Relaxed crystal structures

RbHgAs (P63/mmc), relaxed in r2SCAN+rVV10:
{"group": "P6_3/mmc", "cell": {"a": 4.563, "c": 10.444}, "sites": [["Rb", "2a", 0, 0, 0], ["Hg", "2c", "1/3", "2/3", 0.25], ["As", "2d", "1/3", "2/3", 0.75]]}

RbNaO (P63/mmc), relaxed in r2SCAN+rVV10:
{"group": "P6_3/mmc", "cell": {"a": 3.949, "c": 8.202}, "sites": [["Rb", "2a", 0, 0, 0], ["Na", "2c", "1/3", "2/3", 0.25], ["O", "2d", "1/3", "2/3", 0.75]]}

RbNaO (P4/nmm), relaxed in r2SCAN+rVV10:
{"group": "P4/nmm", "origin": 2, "cell": {"a": 4.023, "c": 6.454}, "sites": [["Na", "2a", 0.75, 0.25, 0], ["O", "2c", 0.25, 0.25, 0.1946], ["Rb", "2c", 0.25, 0.25, 0.6424]]}

RbLiO (P4/nmm), relaxed in r2SCAN+rVV10:
{"group": "P4/nmm", "origin": 2, "cell": {"a": 3.533, "c": 7.155}, "sites": [["Li", "2a", 0.75, 0.25, 0], ["O", "2c", 0.25, 0.25, 0.1406], ["Rb", "2c", 0.25, 0.25, 0.6833]]}

RbNaO (P-62m), relaxed in r2SCAN+rVV10:
{"group": "P-62m", "cell": {"a": 6.558, "c": 4.288}, "sites": [["Rb", "3g", 0.5887, 0, 0.5], ["Na", "3f", 0.2786, 0, 0], ["O", "2c", "1/3", "2/3", 0], ["O", "1b", 0, 0, 0.5]]}

RbCaN (P4/nmm), relaxed in r2SCAN+rVV10:
{"group": "P4/nmm", "origin": 2, "cell": {"a": 4.452, "c": 6.538}, "sites": [["Ca", "2a", 0.75, 0.25, 0], ["N", "2c", 0.25, 0.25, 0.1554], ["Rb", "2c", 0.25, 0.25, 0.6004]]}

RbOH (Cmc21), relaxed in r2SCAN+rVV10:
{"group": "Cmc2_1", "cell": {"a": 4.078, "b": 10.698, "c": 4.185}, "sites": [["Rb", "4a", 0, 0.138, 0.25], ["O", "4a", 0, 0.4012, 0.2291], ["H", "4a", 0, 0.4674, 0.389]]}

RbCuO (Cmcm), relaxed in r2SCAN+rVV10:
{"group": "Cmcm", "cell": {"a": 5.545, "b": 10.123, "c": 4.892}, "sites": [["Cu", "4a", 0, 0, 0], ["O", "4c", 0, 0.1324, 0.25], ["Rb", "4c", 0, 0.6924, 0.25]]}

RbLiO (P21/m), relaxed in r2SCAN+rVV10:
{"group": "P2_1/m", "cell": {"a": 5.421, "b": 3.512, "c": 5.661, "beta": 107.76}, "sites": [["Li", "2e", 0.1055, 0.25, 0.0948], ["O", "2e", 0.7848, 0.25, 0.8252], ["Rb", "2e", 0.6628, 0.25, 0.3093]]}

RbKO (P-62m), relaxed in r2SCAN+rVV10:
{"group": "P-62m", "cell": {"a": 7.021, "c": 4.348}, "sites": [["Rb", "3g", 0.5929, 0, 0.5], ["K", "3f", 0.2629, 0, 0], ["O", "2c", "1/3", "2/3", 0], ["O", "1b", 0, 0, 0.5]]}
